Relaxed crystal structures

Sc5PS4 (Immm), relaxed in r2SCAN+rVV10:
{"group": "Immm", "cell": {"a": 3.691, "b": 5.209, "c": 18.458}, "sites": [["Sc", "2a", 0, 0, 0], ["Sc", "4i", 0, 0, 0.2007], ["Sc", "4i", 0, 0, 0.4022], ["P", "2d", 0.5, 0, 0.5], ["S", "4j", 0.5, 0, 0.1011], ["S", "4j", 0.5, 0, 0.2999]]}

Y5AsSe4 (Immm), relaxed in r2SCAN+rVV10:
{"group": "Immm", "cell": {"a": 4.07, "b": 5.747, "c": 20.335}, "sites": [["Y", "2a", 0, 0, 0], ["Y", "4i", 0, 0, 0.2008], ["Y", "4i", 0, 0, 0.403], ["As", "2d", 0.5, 0, 0.5], ["Se", "4j", 0.5, 0, 0.1008], ["Se", "4j", 0.5, 0, 0.3007]]}

Th5AsSe4 (Immm), relaxed in r2SCAN+rVV10:
{"group": "Immm", "cell": {"a": 4.207, "b": 5.936, "c": 20.945}, "sites": [["Th", "2a", 0, 0, 0], ["Th", "4i", 0, 0, 0.2004], ["Th", "4i", 0, 0, 0.4012], ["As", "2d", 0.5, 0, 0.5], ["Se", "4j", 0.5, 0, 0.1001], ["Se", "4j", 0.5, 0, 0.3]]}

Th5GeSe4 (Immm), relaxed in r2SCAN+rVV10:
{"group": "Immm", "cell": {"a": 4.247, "b": 5.95, "c": 20.898}, "sites": [["Th", "2a", 0, 0, 0], ["Th", "4i", 0, 0, 0.2011], ["Th", "4i", 0, 0, 0.4015], ["Ge", "2d", 0.5, 0, 0.5], ["Se", "4j", 0.5, 0, 0.1005], ["Se", "4j", 0.5, 0, 0.3]]}

Sc5NS4 (Immm), relaxed in r2SCAN+rVV10:
{"group": "Immm", "cell": {"a": 3.5, "b": 5.09, "c": 18.222}, "sites": [["Sc", "2a", 0, 0, 0], ["Sc", "4i", 0, 0, 0.2029], ["Sc", "4i", 0, 0, 0.4195], ["N", "2d", 0.5, 0, 0.5], ["S", "4j", 0.5, 0, 0.1004], ["S", "4j", 0.5, 0, 0.3074]]}
